Relaxed structures: Fm-3m K2Se(111) on P3221 SiO2(10-10)

2 cells of K2Se(111) on 2 of SiO2(10-10), with [10-1] along [0001]; the film is strained by +4.2% and −0.3% in the plane and −1.5% along its normal. The learned potential PET-MAD placed the film on the substrate, for up to three pairs of terminations. DFT then relaxed up to 6 Å on each side of the interface, with the rest of the substrate held and the rest of the film rigid, and the same atoms of each slab alone.

The interface (20 K, 60 O, 10 Se and 30 Si atoms), relaxed in r2SCAN+rVV10:
120
Lattice="0 5.3827 0 -9.748 0 0 0 0 53.76" pbc="T T F"
O -8.764 3.945 6.793
O -3.89 3.945 6.793
O -6.995 0.761 7.032
O -2.122 0.761 7.032
Si -8.28 5.165 7.583
Si -3.406 5.165 7.583
Si -5.91 1.584 7.801
Si -1.036 1.584 7.801
O -9.342 1.032 7.889
O -4.468 1.032 7.889
O -6.19 2.802 8.745
O -1.316 2.802 8.745
O -7.778 4.863 9.147
O -2.904 4.863 9.147
Si -7.112 3.586 9.842
Si -2.238 3.586 9.842
O -8.122 2.469 10.417
O -3.248 2.469 10.417
O -6.176 4.16 11.028
O -1.302 4.16 11.028
O -5.216 1.18 11.552
O -0.342 1.18 11.552
Si -8.619 1.802 11.797
Si -3.745 1.802 11.797
Si -6.179 0 12.097
Si -1.305 0 12.097
O -7.656 0.604 12.323
O -2.782 0.604 12.323
O -8.641 2.984 12.892
O -3.767 2.984 12.892
O -5.636 4.779 13.49
O -0.762 4.779 13.49
Si -9.575 3.588 14.058
Si -4.701 3.588 14.058
O -5.636 2.398 14.626
O -0.762 2.398 14.626
O -8.641 4.193 15.224
O -3.767 4.193 15.224
O -7.656 1.19 15.792
O -2.782 1.19 15.792
Si -6.179 1.794 16.018
Si -1.305 1.794 16.018
Si -8.616 0 16.318
Si -3.742 0 16.318
O -5.219 0.604 16.544
O -0.345 0.604 16.544
O -6.204 2.984 17.113
O -1.33 2.984 17.113
O -8.073 4.779 17.711
O -3.199 4.779 17.711
Si -7.138 3.588 18.279
Si -2.264 3.588 18.279
O -8.073 2.398 18.847
O -3.199 2.398 18.847
O -6.204 4.193 19.445
O -1.33 4.193 19.445
O -5.219 1.19 20.014
O -0.345 1.19 20.014
Si -8.616 1.794 20.239
Si -3.742 1.794 20.239
Si -6.179 0 20.54
Si -1.305 0 20.54
O -7.656 0.604 20.765
O -2.782 0.604 20.765
O -8.641 2.984 21.334
O -3.767 2.984 21.334
O -5.614 4.793 21.932
O -0.74 4.804 21.932
Si -9.575 3.596 22.493
Si -4.708 3.581 22.501
O -0.808 2.432 23.033
O -5.691 2.438 23.089
O -8.652 4.12 23.697
O -3.753 4.119 23.685
O -2.755 1.121 24.144
O -7.613 1.043 24.221
Si -1.322 1.804 24.413
Si -6.203 1.773 24.462
Si -3.697 5.344 24.733
Si -8.615 5.305 24.806
O -5.176 0.59 24.915
O -0.343 0.596 24.902
O -1.446 2.92 25.591
O -6.318 2.855 25.669
O -8.192 4.59 26.204
O -3.184 4.78 26.173
Si -7.54 3.175 26.771
Si -2.528 3.386 26.782
O -8.419 1.901 26.983
O -3.493 2.211 27.149
K -5.484 0.713 27.429
K -0.961 0.963 27.358
Se -1.39 3.821 28.786
Se -6.636 3.604 28.859
K -8.488 0.806 29.409
K -3.895 2.327 29.725
K -1.97 0.022 31.738
K -7.011 3.013 31.974
Se -8.616 0.229 32.907
Se -3.742 2.921 32.907
K -5.385 0.227 33.968
K -0.511 2.918 33.968
K -8.603 0.226 36.187
K -3.729 2.917 36.187
Se -5.366 0.229 37.249
Se -0.492 2.921 37.249
K -2.136 0.227 38.311
K -7.01 2.918 38.311
K -5.354 0.226 40.529
K -0.48 2.917 40.529
Se -2.117 0.229 41.592
Se -6.991 2.921 41.592
K -8.634 0.227 42.654
K -3.76 2.918 42.654
K -2.087 0.232 44.855
K -6.961 2.923 44.855
Se -8.604 0.227 45.948
Se -3.73 2.918 45.948
K -5.363 0.228 46.97
K -0.489 2.919 46.97

The strained slab of Fm-3m K2Se(111) alone (20 K and 10 Se atoms), relaxed in r2SCAN+rVV10:
30
Lattice="0 5.3827 0 -9.748 0 0 0 0 33.6" pbc="T T F"
K -5.414 0.215 7.08
K -0.544 2.913 7.091
Se -2.166 0.223 8.123
Se -7.041 2.911 8.115
K -8.67 0.229 9.21
K -3.799 2.909 9.214
K -2.124 0.217 11.417
K -6.998 2.907 11.416
Se -8.636 0.213 12.457
Se -3.762 2.904 12.457
K -5.405 0.211 13.518
K -0.531 2.902 13.518
K -8.623 0.21 15.737
K -3.749 2.901 15.737
Se -5.386 0.213 16.799
Se -0.512 2.904 16.799
K -2.156 0.211 17.861
K -7.03 2.902 17.861
K -5.374 0.21 20.079
K -0.5 2.901 20.079
Se -2.137 0.213 21.142
Se -7.011 2.904 21.142
K -8.654 0.211 22.204
K -3.78 2.902 22.204
K -2.107 0.215 24.405
K -6.981 2.907 24.405
Se -8.624 0.211 25.498
Se -3.75 2.902 25.498
K -5.383 0.212 26.52
K -0.509 2.903 26.52

The interface (20 K, 60 O, 10 Se and 30 Si atoms), relaxed in r2SCAN+rVV10:
120
Lattice="0 5.3827 0 -9.748 0 0 0 0 56" pbc="T T F"
O -5.275 4.505 6.533
O -0.401 4.505 6.533
Si -4.905 3.753 7.784
Si -0.031 3.753 7.784
O -5.613 2.419 8.326
O -0.739 2.419 8.326
O -8.673 4.196 8.88
O -3.799 4.196 8.88
O -7.62 1.178 9.47
O -2.746 1.178 9.47
Si -6.153 1.794 9.716
Si -1.279 1.794 9.716
Si -8.588 5.38 9.991
Si -3.714 5.38 9.991
O -5.193 0.599 10.222
O -0.319 0.599 10.222
O -6.186 2.972 10.818
O -1.312 2.972 10.818
O -8.052 4.76 11.375
O -3.178 4.76 11.375
Si -7.129 3.579 11.978
Si -2.255 3.579 11.978
O -8.072 2.396 12.543
O -3.198 2.396 12.543
O -6.204 4.193 13.143
O -1.33 4.193 13.143
O -5.219 1.19 13.711
O -0.345 1.19 13.711
Si -8.616 1.794 13.937
Si -3.742 1.794 13.937
Si -6.179 0 14.237
Si -1.305 0 14.237
O -7.656 0.604 14.463
O -2.782 0.604 14.463
O -8.641 2.984 15.032
O -3.767 2.984 15.032
O -5.636 4.779 15.63
O -0.762 4.779 15.63
Si -9.575 3.588 16.198
Si -4.701 3.588 16.198
O -5.636 2.398 16.766
O -0.762 2.398 16.766
O -8.641 4.193 17.364
O -3.767 4.193 17.364
O -7.656 1.19 17.932
O -2.782 1.19 17.932
Si -6.179 1.794 18.158
Si -1.305 1.794 18.158
Si -8.616 0 18.458
Si -3.742 0 18.458
O -5.219 0.604 18.684
O -0.345 0.604 18.684
O -6.204 2.984 19.253
O -1.33 2.984 19.253
O -8.073 4.779 19.851
O -3.199 4.779 19.851
Si -7.138 3.588 20.419
Si -2.264 3.588 20.419
O -8.073 2.398 20.987
O -3.199 2.398 20.987
O -6.204 4.193 21.585
O -1.33 4.193 21.585
O -5.219 1.19 22.153
O -0.345 1.19 22.153
Si -8.616 1.794 22.379
Si -3.742 1.794 22.379
Si -6.178 0.021 22.664
Si -1.298 0.004 22.676
O -7.651 0.586 22.892
O -2.796 0.592 22.855
O -8.686 2.945 23.519
O -3.916 2.969 23.454
O -0.756 4.788 24.041
O -5.5 4.893 24.142
Si -4.928 3.326 24.635
Si -9.735 3.5 24.661
O -1.095 2.366 24.938
O -6.077 2.289 24.995
O -3.306 1.133 25.541
Si -4.522 0.153 25.719
O -4.103 3.986 25.854
O -8.94 4.03 25.958
O -8.158 1.133 26.293
Si -1.857 1.739 26.257
Si -6.703 1.811 26.556
O -5.667 0.5 26.737
O -0.949 0.455 26.699
Si -9.152 5.351 26.937
O -2.207 2.7 27.419
O -6.448 2.872 27.643
K -4.201 3.923 28.599
Se -8.794 4.996 29.103
K -1.021 2.196 29.517
K -6.892 2.216 30.072
Se -3.861 1.891 31.066
K -2.815 4.626 32.227
K -4.434 1.997 34.262
K -9.089 4.729 34.453
Se -7.56 2.025 35.428
Se -2.686 4.716 35.428
K -1.043 2.023 36.49
K -5.917 4.714 36.49
K -7.573 2.022 38.709
K -2.699 4.713 38.709
Se -1.062 2.025 39.771
Se -5.936 4.716 39.771
K -4.293 2.023 40.833
K -9.167 4.714 40.833
K -1.074 2.022 43.051
K -5.948 4.713 43.051
Se -4.311 2.025 44.114
Se -9.185 4.716 44.114
K -7.542 2.023 45.176
K -2.668 4.714 45.176
K -4.341 2.027 47.377
K -9.215 4.719 47.377
Se -7.572 2.023 48.47
Se -2.698 4.714 48.47
K -1.065 2.024 49.492
K -5.939 4.715 49.492
